Relaxed structures: amorphous C58H42 at 1.944 g/cm³

A learned potential made each cell by melting and quenching, and DFT then relaxed it at 0 K.

A cell of the glass, at a fixed density (C83H60), relaxed in r2SCAN+rVV10:
143
Lattice="9.6664 0 0 0 9.6664 0 0 0 9.6664" pbc="T T T"
C 8.616 3.2 0.109
H 8.856 4.249 0.11
H 1.091 2.693 0.246
C 3.964 6.171 0.218
C 6.364 6.897 0.251
H 3.908 8.162 0.302
H 1.856 6.672 0.39
C 8.699 6.416 0.466
C 3.562 2.955 0.679
C 9.551 0.395 0.922
C 0.319 8.583 0.911
C 2.946 4.134 1.05
C 4.365 0.777 1.1
H 6.762 4.813 1.068
H 8.35 5.602 1.078
H 8.508 0.456 1.221
H 2.43 8.956 1.194
H 4.007 6.175 1.296
H 1.748 1.24 1.441
H 7.423 2 1.421
C 7.916 2.96 1.448
C 8.96 7.535 1.433
C 6.462 7.669 1.473
C 3.884 1.972 1.595
H 9.633 4.925 1.594
C 1.617 8.447 1.686
C 0.745 1.219 1.847
H 5.854 3.574 1.789
C 6.863 4.018 1.813
H 4.312 7.749 1.774
H 0.426 2.242 1.942
H 1.903 7.418 1.889
C 7.698 8.059 2.009
C 5.237 8.248 1.973
C 5.179 9.636 1.957
H 8.602 2.886 2.283
C 2.48 4.227 2.349
H 9.48 7.041 2.259
C 6.042 0.813 2.614
H 5.777 1.854 2.631
C 0.368 4.936 2.582
H 1.508 8.947 2.639
H 5.22 5.793 2.729
H 0.8 0.841 2.851
C 3.398 2.029 2.89
C 1.708 5.351 2.852
C 6.978 4.679 3.137
C 7.925 8.98 3.131
C 2.512 3.033 3.191
C 7.146 0.474 3.363
H 3.467 1.144 3.508
C 5.738 5.367 3.595
C 9.428 4.341 3.665
H 1.751 7.992 3.834
C 9.089 8.869 3.912
H 5.07 4.599 3.999
C 8.016 4.603 3.992
C 1.95 6.021 4.037
H 8.93 6.746 3.955
H 4.204 7.365 3.982
H 6.762 7.106 4.136
C 1.639 2.811 4.3
H 6.014 2.984 4.305
C 7.438 1.365 4.416
H 3.494 4.714 4.391
H 5.611 9.264 4.394
C 1.305 7.265 4.513
C 9.458 7.543 4.469
C 9.606 0.312 4.611
C 0.559 3.606 4.604
C 6.006 6.471 4.625
C 8.69 1.321 4.938
C 2.856 5.404 4.887
C 4.812 7.379 4.891
C 6.348 2.205 4.986
H 3.721 3.412 5.099
C 1.268 0.419 5.224
C 1.953 1.644 5.206
H 5.471 1.593 5.19
C 5.052 8.836 5.209
H 4.069 9.317 5.161
C 7.823 4.999 5.388
H 4.193 6.969 5.662
H 7.771 7.909 5.738
H 8.915 1.965 5.758
C 6.705 5.83 5.779
C 1.819 7.671 5.831
H 6.665 2.689 5.909
C 8.83 7.715 5.855
C 0.24 3.778 6.017
C 3.512 3.185 6.12
C 1.843 9.03 6.062
C 2.905 1.939 6.226
C 8.755 4.607 6.295
C 2.769 5.44 6.261
H 1.094 4.326 6.444
H 8.966 6.838 6.441
H 9.248 8.556 6.396
H 6.79 9.337 6.422
C 5.713 9.211 6.523
H 0.266 2.866 6.619
C 2.226 6.682 6.782
H 5.316 0.499 6.854
C 3.311 4.295 6.996
C 6.461 5.999 7.136
C 2.557 9.44 7.196
H 8.624 0.721 7.303
C 3.021 1.077 7.333
H 4.401 6.548 7.257
H 5.532 8.506 7.33
H 6.049 3.835 7.592
C 8.787 5.161 7.636
H 8.217 2.953 7.712
H 9.393 6.074 7.654
C 5.305 6.393 7.8
H 6.421 1.34 7.91
C 2.449 7.112 8.073
C 7.408 5.42 8.159
C 2.831 8.475 8.183
H 0.469 2.881 8.332
H 9.378 4.511 8.262
C 8.403 0.623 8.37
C 3.323 4.063 8.362
C 3.64 1.491 8.519
C 6.663 4.054 8.472
H 7.822 7.455 8.48
H 8.168 9.232 8.532
C 7.64 2.933 8.641
H 0.86 0.544 8.696
C 7.175 1.493 8.676
C 3.66 2.821 8.953
C 9.651 0.983 9.187
C 5.211 6.511 9.214
C 7.592 6.607 9.15
C 3.648 8.847 9.21
C 0.215 2.476 9.313
H 5.944 4.145 9.281
C 2.578 6.354 9.321
C 3.982 0.489 9.454
C 3.032 4.968 9.479
H 0.498 8.309 9.526
H 6.706 1.21 9.622
H 9.635 6.124 9.655

A cell of the glass, at a fixed density (C83H60), relaxed in r2SCAN+rVV10:
143
Lattice="9.6664 0 0 0 9.6664 0 0 0 9.6664" pbc="T T T"
C 1.186 6.937 0.308
H 9.07 2.832 0.449
H 7.193 3.583 0.426
H 0.585 7.829 0.439
C 3.372 4.38 0.541
H 7.615 5.284 0.546
C 5.578 8.902 0.483
C 5.254 1.735 0.556
C 4.795 4.192 0.638
H 9.309 9.399 0.746
H 3.056 7.986 0.771
H 7.446 0.699 0.895
H 1.079 0.662 1.071
C 7.162 4.443 1.083
C 1.144 4.692 1.182
C 5.74 4.785 1.443
C 0.22 0.191 1.549
C 1.293 6.101 1.497
H 8.877 7.484 1.451
H 2.953 1.932 1.571
C 2.444 4.033 1.634
H 0.283 4.208 1.663
C 7.701 1.223 1.804
H 1.242 2.264 1.811
C 5.366 8.497 1.816
C 5.339 1.805 2.033
H 7.778 4.235 1.954
H 5.984 7.604 1.961
H 2.722 9.359 1.979
C 2.237 2.594 2.065
H 0.611 9.072 2.184
C 8.994 1.132 2.274
H 8.565 5.966 2.286
H 4.786 2.667 2.384
C 8.661 7.041 2.414
H 4.876 0.926 2.452
C 6.731 1.873 2.531
C 5.649 5.724 2.535
C 2 6.683 2.584
C 3.085 4.688 2.749
H 7.69 7.43 2.716
C 3.305 6.047 2.834
H 6.627 5.99 2.891
C 4.499 8.61 2.887
C 3.178 9.315 2.969
C 4.619 6.381 3.218
H 3.312 0.692 3.251
C 1.383 7.642 3.316
C 9.324 1.928 3.368
C 2.47 2.724 3.521
C 9.615 7.386 3.511
C 7.093 2.665 3.621
C 3.223 3.837 3.806
C 8.428 2.888 3.876
C 2.143 8.734 3.95
C 4.797 7.666 4.021
H 5.154 3.328 4.055
H 1.426 9.521 4.127
H 8.11 0.134 4.221
H 6.696 8.673 4.208
H 5.207 0.973 4.277
H 0.119 4.477 4.254
C 0.562 1.555 4.452
C 6.132 3.334 4.525
C 1.804 2.138 4.599
C 8.9 4.052 4.738
C 6.572 4.709 4.733
H 3.977 7.651 4.732
H 1.955 5.831 4.806
C 9.134 7.281 4.754
C 7.841 5.104 4.924
H 5.81 5.45 4.856
C 6.039 8.206 4.943
H 2.537 8.512 4.949
H 3.726 0.45 5.049
C 4.754 0.752 5.242
C 3.444 4.275 5.173
C 7.93 6.546 5.169
C 8.305 0.268 5.28
H 4.318 4.909 5.271
C 9.654 0.823 5.487
C 2.215 5.127 5.595
H 0.089 7.662 5.558
H 7.523 0.912 5.665
H 9.238 3.702 5.726
H 1.375 4.451 5.719
C 6.774 7.139 5.683
H 8.177 8.994 5.796
C 5.455 9.247 5.848
C 2.373 2.186 5.859
C 6.008 2.756 5.957
C 4.736 1.985 6.12
C 3.566 3.059 6.077
H 6.894 2.197 6.222
C 0.782 0.493 6.593
C 2.032 1.172 6.745
H 5.972 3.585 6.66
H 5.053 6.281 6.746
H 3.137 6.669 6.747
H 0.322 6.307 6.78
C 2.43 5.836 6.909
C 6.078 6.657 6.941
H 7.156 4.817 7.026
H 8.502 2.185 7.206
C 5.585 9.093 7.237
C 3.738 3.705 7.433
C 0.315 9.045 7.418
H 0.673 3.621 7.528
C 1.127 6.523 7.482
C 4.451 1.559 7.579
C 1.331 8.018 7.618
C 3.012 0.956 7.74
C 6.833 5.596 7.695
C 3.113 4.868 7.807
C 5.922 7.871 7.811
H 8.005 0.022 7.887
C 8.761 8.922 7.961
C 5.316 0.515 8.123
H 7.798 3.555 8.055
H 7.739 6.028 8.114
C 8.176 2.548 8.182
C 4.428 2.842 8.28
H 7.349 1.922 8.525
H 6.227 5.163 8.489
H 8.512 8.029 8.518
C 2.259 8.449 8.529
H 1.729 2.781 8.612
C 0.827 3.393 8.59
C 2.818 0.047 8.735
C 0.654 6.028 8.877
H 9.228 6.034 8.904
C 9.358 2.533 9.109
C 2.702 4.787 9.141
H 0.05 1.506 9.182
C 1.201 4.683 9.315
H 3.26 6.701 9.282
C 5.955 7.727 9.279
C 5.435 0.502 9.523
H 5.316 6.86 9.531
H 3.44 0.094 9.606
C 4.95 2.94 9.552
H 6.945 7.356 9.608
C 2.588 7.492 9.592

A cell of the glass, at a fixed density (C83H60), relaxed in r2SCAN+rVV10:
143
Lattice="9.6664 0 0 0 9.6664 0 0 0 9.6664" pbc="T T T"
H 9.356 5.34 0.019
C 8.478 0.578 0.321
C 8.06 2.958 0.275
C 9.392 3.202 0.25
H 6.262 4.069 0.424
H 0.851 0.054 0.526
C 0.16 0.874 0.489
C 0.61 2.168 0.54
H 0.749 7.086 0.491
C 7.58 1.662 0.587
H 3.528 2.947 0.608
H 1.646 2.41 0.672
H 4.846 4.479 0.739
C 2.762 8.726 0.746
C 5.058 6.609 0.79
C 3.196 0.442 0.922
C 6.265 1.595 0.989
C 2.143 4.915 1.047
C 5.894 8.868 1.017
H 5.769 2.537 1.141
H 3.211 4.886 1.059
H 7.443 6.643 1.139
H 2.313 0.953 1.314
C 5.586 0.476 1.43
C 4.906 5.344 1.383
C 0.741 7.463 1.514
C 5.301 7.694 1.558
H 9.543 8.128 1.595
H 8.935 4.893 1.714
C 2.019 8.192 1.871
C 4.239 0.832 1.998
H 4.239 1.912 1.988
C 7.731 6.506 2.176
H 2.876 2.963 2.444
H 7.155 4.085 2.415
C 1.666 5.284 2.359
H 2.679 7.494 2.39
C 8.917 5.679 2.459
C 0.602 6.366 2.529
H 9.615 3.443 2.552
H 1.813 9.007 2.567
C 4.777 5.19 2.697
H 9.615 0.913 2.938
H 7.602 0.951 2.941
H 1.464 1.745 2.979
C 5.543 7.458 2.993
C 6.936 6.951 3.151
C 3.891 0.424 3.348
C 7.029 3.532 3.333
C 4.62 3.887 3.27
C 3.166 3.483 3.362
C 2.25 4.708 3.446
H 8.783 5.176 3.398
H 3.601 6.757 3.431
C 0.52 1.641 3.501
C 9.517 3.013 3.535
H 3.986 9.041 3.533
H 8.242 9.062 3.466
C 4.628 6.397 3.554
H 5.449 8.35 3.603
C 7.6 0.226 3.749
C 5.683 3.2 3.716
H 6.574 9.533 3.812
C 0.685 7.087 3.878
H 1.452 7.855 3.884
C 8.094 3.06 4.001
H 9.419 7.622 4.036
H 0.431 3.634 4.217
H 5.562 2.29 4.295
C 3.509 1.156 4.427
H 0.74 1.248 4.486
C 3.164 2.555 4.529
C 7.349 7.03 4.518
C 1.904 5.151 4.76
H 3.118 8.164 4.767
H 7.205 8.016 4.948
C 7.949 0.909 4.998
C 4.856 6.134 5.005
C 1.009 6.196 4.989
H 8.086 5.112 5.076
H 5.689 5.469 5.132
C 7.952 2.233 5.169
C 7.923 6.154 5.323
H 3.996 5.681 5.47
H 5.041 7.072 5.509
H 0.304 8.956 5.597
C 3.464 0.407 5.67
C 3.069 3.169 5.741
C 3.288 8.703 5.685
C 2.456 4.467 5.857
H 5.94 3.768 6.095
H 0.484 3.103 6.222
C 0.352 6.25 6.223
H 0.976 0.732 6.318
C 8.478 0.614 6.355
C 8.67 6.742 6.41
C 0.187 9.653 6.431
C 8.307 2.187 6.645
H 6.191 6.869 6.723
H 6.334 8.605 6.708
C 3.559 1.094 6.898
H 6.218 1.756 6.854
H 6.658 5.168 6.912
H 2.964 6.946 6.852
C 3.212 8.001 6.867
H 7.797 0.063 6.984
C 3.356 2.483 6.956
C 6.02 4.289 7.048
C 9.546 2.987 7.123
C 2.039 4.845 7.11
C 0.756 5.357 7.171
H 5.028 4.674 7.286
C 6.633 7.692 7.255
C 8.105 7.535 7.355
C 6.988 2.129 7.535
H 1.046 8.058 7.581
H 8.472 4.824 7.696
H 0.472 2.341 7.781
C 9.468 4.418 7.821
C 0.403 8.91 7.764
C 3.552 0.373 8.101
C 6.591 3.407 8.073
C 3.312 8.657 8.072
C 3.294 3.115 8.187
H 7.17 1.382 8.285
C 8.767 8.43 8.294
C 2.654 4.446 8.366
H 4.293 6.648 8.441
H 0.934 9.562 8.437
H 3.447 5.18 8.568
C 6.109 7.75 8.614
H 5.719 5.743 8.71
C 5.22 6.663 9.011
H 2.419 7.06 9.195
C 3.557 1.066 9.316
C 3.592 2.426 9.331
C 0.193 4.452 9.286
H 7.48 4.938 9.286
C 2.848 8.053 9.265
C 8.017 9.084 9.262
C 7.073 3.923 9.39
C 1.654 4.64 9.505
C 6.66 8.613 9.484

A cell of the glass, at a fixed density (C82H60), relaxed in r2SCAN+rVV10:
142
Lattice="9.6296 0 0 0 9.6296 0 0 0 9.6296" pbc="T T T"
C 9.292 4.61 0.015
C 8.956 7.412 0.068
H 7.291 1.495 0.187
H 1.687 7.808 0.18
H 2.13 4.839 0.335
C 8.049 8.371 0.331
C 6.027 5.191 0.371
C 4.04 0.083 0.517
C 4.893 2.554 0.498
H 1.956 1.987 0.59
C 1.627 6.87 0.708
C 1.725 0.94 0.823
H 5.732 6.186 0.758
H 9.564 2.745 0.96
H 4.871 9.18 1.029
H 9.219 0.762 1.074
C 9.355 5.294 1.201
C 0.139 6.742 1.155
C 2.959 0.319 1.522
C 5.824 2.975 1.466
C 6.238 4.262 1.478
H 3.636 6.737 1.491
C 0.481 0.808 1.698
C 7.587 8.522 1.74
C 2.601 6.835 1.812
H 6.562 8.114 1.781
H 2.647 8.944 1.851
H 7.464 9.576 2.005
H 5.871 1.001 2.174
H 0.543 9.495 2.235
H 2.116 2.508 2.272
H 4.231 5.028 2.289
H 6.958 5.966 2.341
H 0.331 1.595 2.43
H 7.37 1.903 2.425
C 6.271 1.969 2.467
H 1.724 4.209 2.527
C 9.283 4.564 2.468
C 9.57 7.269 2.543
H 4.506 8.408 2.547
C 6.777 4.935 2.639
C 3.328 0.971 2.836
C 8.434 7.913 2.814
C 0.788 4.009 3.028
C 2.548 2.024 3.121
C 8.059 4.364 3.092
C 2.337 6.63 3.09
C 4.25 4.934 3.377
H 3.737 3.988 3.566
C 0.948 6.911 3.611
C 4.793 8.597 3.579
H 5.854 8.815 3.568
C 5.874 2.247 3.864
C 5.745 4.917 3.854
C 3.484 6.18 3.948
C 4.087 0.305 4.026
H 9.626 0.236 4.143
H 8.266 1.32 4.13
C 0.744 3.216 4.185
H 0.579 6.096 4.246
C 7.822 8.01 4.155
C 7.93 3.673 4.275
C 4.607 7.246 4.311
H 1.036 7.784 4.27
C 1.902 2.258 4.381
C 5.885 6.378 4.35
H 7.886 5.973 4.483
C 7.154 6.777 4.466
C 5.075 1.433 4.59
C 6.423 3.487 4.618
C 8.754 0.548 4.726
C 9.106 3.167 4.84
C 7.863 9.055 4.943
C 3.038 0.119 5.12
C 2.17 1.299 5.347
H 3.796 4.095 5.339
C 3.064 6.115 5.434
H 2.027 6.417 5.569
C 3.962 7.382 5.724
H 0.524 8.645 5.678
H 2.174 4.23 5.877
C 3.016 8.612 5.899
H 7.313 9.028 5.867
C 9.13 1.11 6.04
C 5.075 1.91 6.034
C 3.153 4.702 5.987
C 9.14 2.478 6.108
C 6.14 3.011 6.056
H 4.085 2.299 6.249
H 1.714 1.383 6.314
H 6.096 5.528 6.26
H 7.062 2.543 6.395
H 0.049 6.679 6.372
H 5.853 8.035 6.375
H 8.445 4.912 6.519
H 0.54 4.975 6.551
H 6.314 0.33 6.657
C 5.079 7.368 6.746
H 8.3 7.627 6.667
H 5.921 3.774 6.784
C 0.555 8.655 6.764
H 4.604 0.03 6.86
C 5.386 0.753 7.028
C 0.05 0.4 7.108
C 9.305 4.645 7.15
C 5.696 6.057 7.116
C 9.296 7.426 7.068
C 2.069 8.485 7.11
C 9.386 3.168 7.254
C 3.677 4.51 7.322
H 2.196 7.466 7.494
H 4.74 7.745 7.682
H 2.901 0.715 7.787
H 3.307 2.439 7.755
C 4.753 5.175 7.812
H 6.559 6.269 7.761
H 7.517 8.748 7.934
H 7.746 1.41 8.116
C 3.293 3.408 8.247
C 2.497 9.44 8.245
C 0.408 1.075 8.272
C 0.027 2.463 8.446
C 9.243 5.396 8.42
C 9.178 6.759 8.403
H 4.489 8.837 8.416
C 5.615 1.129 8.46
H 1.763 5.714 8.465
H 2.269 3.487 8.628
C 7.062 1.03 8.858
C 7.216 9.071 8.926
C 3.618 8.831 9.038
C 1.335 0.268 9.136
C 5.028 4.69 9.097
H 6.207 8.661 9.076
C 4.312 3.536 9.321
H 3.246 6.008 9.317
H 3.45 7.806 9.336
H 0.76 9.015 9.407
C 4.751 1.229 9.55
H 7.012 5.404 9.536
C 2.197 5.796 9.453
C 9.478 3.204 9.626

A cell of the glass, at a fixed density (C83H60), relaxed in r2SCAN+rVV10:
143
Lattice="9.6664 0 0 0 9.6664 0 0 0 9.6664" pbc="T T T"
H 8.232 0.873 0.044
H 7.513 6.631 0.05
C 2.552 4.899 0.103
H 3.602 7.272 0.05
C 0.855 2.598 0.188
C 5.78 5.477 0.298
C 2.596 9.235 0.261
H 0.893 1.549 0.429
H 3.501 2.062 0.352
H 5.658 2.073 0.382
H 3.24 4.109 0.364
H 0.096 9.642 0.432
H 4.578 0.06 0.492
H 1.625 9.504 0.64
C 2.95 7.806 0.733
H 8.681 7.867 0.662
C 6.796 6.472 0.849
C 6.694 4.327 0.917
H 4.863 5.523 0.894
C 3.71 0.181 1.112
C 1.715 5.606 1.063
C 6.168 7.834 1.07
C 1.816 6.956 1.152
H 6.974 8.543 1.245
C 3.79 1.722 1.356
C 5.365 2.155 1.435
C 0.476 3.346 1.423
C 0.438 4.876 1.405
C 9.091 8.084 1.631
H 9.13 3.037 1.731
H 6.059 0.181 1.785
C 7.476 5.41 1.776
C 9.013 5.605 1.818
C 5.964 3.452 1.881
C 0.83 7.684 1.917
C 3.746 8.438 1.949
H 8.82 9.054 2.035
H 3.343 3.563 2.123
C 5.148 8.001 2.229
C 6.128 1.145 2.259
H 7.192 1.407 2.263
C 2.991 2.552 2.353
C 1.398 2.715 2.519
C 9.347 6.902 2.5
H 1.278 0.005 2.577
H 0.989 1.703 2.645
C 1.406 8.645 2.936
H 3.705 4.953 3.149
C 6.829 5.253 3.133
H 5.878 5.777 3.142
C 2.865 8.459 3.218
H 7.499 8.552 3.172
C 6.51 3.787 3.282
H 7.444 3.212 3.426
H 4.722 0.305 3.529
C 5.545 1 3.646
C 5.508 7.936 3.578
C 1.384 3.558 3.745
H 9.202 4.563 3.657
H 8.28 1.355 3.809
C 3.355 2.333 3.814
H 3.152 9.343 3.792
C 0.57 4.615 3.949
H 7.406 5.648 3.956
C 0.012 6.987 4.046
C 6.857 8.476 4.041
C 3.211 7.305 4.101
C 0.53 8.415 4.138
H 9.334 9.07 4.106
H 2.813 1.443 4.168
C 3.41 4.861 4.218
C 1.107 5.916 4.186
C 4.807 2.209 4.26
C 5.451 3.546 4.33
C 2.486 6.103 4.306
C 2.676 3.542 4.425
C 4.525 7.413 4.529
C 6.546 0.273 4.568
H 0.602 1.702 4.628
C 7.753 1.188 4.757
C 4.758 4.647 4.915
H 7.307 2.16 5.022
C 8.619 6.915 5.138
C 7.504 7.658 5.117
H 1.005 8.621 5.089
H 4.701 1.912 5.314
H 6.053 0.143 5.534
H 2.552 3.44 5.484
H 8.901 4.036 5.514
C 0.348 1.387 5.641
C 8.766 0.97 5.826
H 7.315 4.725 5.87
C 4.789 6.862 5.899
C 5.09 5.517 6.038
H 6.897 7.617 6.006
H 1.279 5.316 6.145
H 2.384 8.646 6.064
C 8.347 4.662 6.206
H 1.159 7.056 6.33
C 8.922 6.083 6.383
C 3.03 9.385 6.509
C 1.403 1.748 6.591
C 0.773 6.093 6.69
C 2.636 1.06 6.751
H 7.673 9.174 6.808
C 4.234 8.957 7.04
C 8.259 0.391 7.08
C 1.303 3.035 7.116
H 0.331 3.489 7.097
C 4.705 7.615 7.068
C 3.669 1.869 7.195
H 8.336 4.154 7.169
C 5.292 5.037 7.382
H 7.547 1.061 7.545
C 4.98 1.46 7.463
H 6.872 2.602 7.511
C 3.618 3.239 7.46
H 7.199 6.694 7.521
C 5.808 2.585 7.606
C 4.994 3.662 7.575
C 2.376 3.815 7.61
C 8.269 6.644 7.618
C 5.149 0.136 7.708
H 0.477 9.121 7.763
H 8.649 7.626 7.886
C 9.265 0.015 8.08
C 1.212 5.974 8.068
C 5.237 7.189 8.327
C 2.108 5.003 8.442
H 8.507 5.964 8.435
H 7.231 4.039 8.546
C 5.435 5.817 8.517
H 0.955 6.751 8.776
C 5.953 9.37 8.779
H 2.62 9.448 8.862
H 0.177 2.738 9.023
H 6.48 0.461 9.336
C 5.729 8.143 9.298
C 9.073 0.295 9.352
H 7.633 2.641 9.543
H 1.852 2.846 9.53
C 7.583 3.727 9.514
H 8.585 4.126 9.612
